Relaxed structures from a DFT study of S on N's site next to interstitial N in GaN (P63mc)

They can include metastable forms, forms that only their symmetry keeps from distorting, and reference structures, such as a clean host or a free molecule. Many lattices were held, and may come from another functional. Learned potentials proposed many of the starting structures, and made any amorphous part.

A supercell with the defect (78 Ga, 78 N and 1 S atoms), relaxed in r2SCAN:
157
Lattice="11.1438 -2.7574 5.1846 -1.592 -8.2721 10.3692 6.3679 -5.5148 -10.3692" pbc="T T T"
Ga 6.071 -7.405 -7.598
N 7.445 -6.137 -7.619
N 9.605 -7.379 -5.819
N 12.761 -7.359 -5.814
N 4.786 -4.6 -5.826
N 6.238 -7.425 -5.672
Ga 7.916 -6.407 -5.402
Ga 11.169 -6.423 -5.161
Ga 6.345 -9.237 -5.125
Ga 4.713 -6.423 -5.121
N 15.79 -9.182 -3.253
N 7.956 -6.434 -3.327
N 3.184 -3.707 -3.27
N 6.365 -9.218 -3.189
N 9.536 -9.196 -3.224
N 12.681 -9.188 -3.239
N 4.755 -6.427 -3.188
N 11.143 -6.425 -3.223
N 6.345 -3.663 -3.195
Ga 4.759 -10.101 -2.584
Ga 7.959 -10.116 -2.569
Ga 11.115 -10.115 -2.585
Ga 14.24 -10.11 -2.589
Ga 12.728 -7.356 -2.602
Ga 6.384 -7.347 -2.634
Ga 9.524 -7.339 -2.632
Ga 15.919 -7.349 -2.597
Ga 4.771 -4.596 -2.57
Ga 7.958 -4.616 -2.642
N 6.347 -12.794 -0.751
N 3.27 -1.885 -0.768
N 6.381 -7.364 -0.665
N 9.545 -7.363 -0.668
N 12.732 -7.365 -0.655
N 7.963 -4.613 -0.673
N 4.76 -10.094 -0.639
N 7.959 -10.135 -0.62
N 11.126 -10.121 -0.634
N 14.288 -10.108 -0.634
N 3.175 -7.34 -0.629
N 4.792 -4.609 -0.63
N 11.152 -4.601 -0.631
Ga 1.583 -0.908 -0.546
Ga 7.936 -11.98 0.02
Ga 11.131 -11.957 0.009
Ga 4.769 -11.93 -0.011
Ga 14.316 -11.945 0.004
Ga 6.369 -9.195 -0.012
Ga 9.541 -9.194 -0.003
Ga 12.707 -9.195 0.009
Ga 4.795 -6.451 -0.017
Ga 11.137 -6.455 -0.034
Ga 7.962 -6.442 -0.018
Ga 14.324 -6.447 -0.031
Ga 3.205 -3.686 -0.004
Ga 6.386 -3.687 -0.012
S 2.035 -1.182 1.537
N 4.709 -11.845 1.932
N 3.147 -9.15 1.948
N 6.382 -9.208 1.947
N 4.819 -6.507 1.935
N 11.147 -6.461 1.914
N 7.981 -6.449 1.941
N 6.407 -3.699 1.949
N 9.541 -3.667 1.905
N 9.75 -14.729 1.954
N 7.937 -11.965 1.98
N 11.13 -11.955 1.962
N 14.319 -11.936 1.956
N 9.558 -9.193 1.952
N 12.725 -9.19 1.961
N 1.581 -6.397 1.955
N 3.3 -3.832 1.952
Ga 11.1 -4.626 2.483
Ga 9.544 -12.899 2.605
Ga 12.734 -12.864 2.594
Ga 7.979 -10.108 2.596
Ga 11.141 -10.116 2.597
Ga 14.314 -10.105 2.609
Ga 4.739 -10.035 2.583
Ga 6.405 -7.384 2.591
Ga 9.565 -7.36 2.595
Ga 12.736 -7.35 2.59
Ga 3.176 -7.321 2.575
Ga 4.867 -4.708 2.597
Ga 1.603 -4.551 2.593
Ga 7.986 -4.617 2.581
Ga 6.514 -1.863 2.603
Ga 3.62 -2.086 2.692
Ga 6.274 -12.587 2.769
N 11.075 -4.601 4.425
N 14.335 -15.625 4.539
N 12.734 -12.866 4.546
N 1.597 -10.107 4.547
N 4.771 -10.078 4.536
N 11.15 -10.103 4.549
N 6.382 -7.354 4.544
N 3.191 -7.33 4.524
N 9.573 -7.333 4.55
N 12.736 -7.328 4.549
N 1.584 -4.576 4.543
N 4.787 -4.612 4.548
N 7.954 -4.601 4.531
N 9.552 -12.864 4.557
N 7.984 -10.084 4.55
N 6.374 -12.716 4.697
Ga 12.75 -14.702 5.195
Ga 4.738 -11.898 5.241
Ga 7.998 -11.904 5.243
Ga 11.148 -11.943 5.186
Ga 14.316 -11.934 5.185
Ga 3.191 -9.162 5.159
Ga 6.377 -9.188 5.184
Ga 9.568 -9.168 5.186
Ga 12.733 -9.17 5.188
Ga 1.606 -6.417 5.157
Ga 4.789 -6.443 5.192
Ga 7.968 -6.432 5.185
Ga 11.156 -6.386 5.194
Ga 3.185 -3.699 5.206
Ga 6.368 -3.685 5.185
Ga 9.535 -3.675 5.172
N 12.726 -14.697 7.144
N 11.142 -11.937 7.139
N 3.217 -9.174 7.102
N 6.373 -9.191 7.134
N 9.556 -9.183 7.137
N 1.624 -6.419 7.104
N 4.775 -6.438 7.144
N 7.948 -6.434 7.14
N 7.98 -11.936 7.178
N 11.128 -6.393 7.154
Ga 1.658 -10.144 7.67
Ga 0.011 -7.287 7.677
Ga 9.561 -12.862 7.787
Ga 12.727 -12.86 7.774
Ga 4.788 -10.103 7.788
Ga 7.964 -10.1 7.777
Ga 11.149 -10.098 7.772
Ga 3.185 -7.355 7.78
Ga 6.364 -7.358 7.782
Ga 9.543 -7.356 7.778
N 4.801 -10.115 9.732
N 7.961 -10.111 9.718
N 11.149 -10.106 9.729
N 3.17 -7.366 9.739
N 6.358 -7.354 9.734
N 9.533 -7.361 9.727
Ga 7.947 -11.951 10.327
Ga 9.541 -9.191 10.345
Ga 11.148 -11.947 10.358
Ga 3.205 -9.206 10.366
Ga 6.382 -9.19 10.37
N 11.155 -11.947 12.333
N 6.449 -9.18 12.317
N 9.552 -9.169 12.286
Ga 8.005 -10.116 12.953
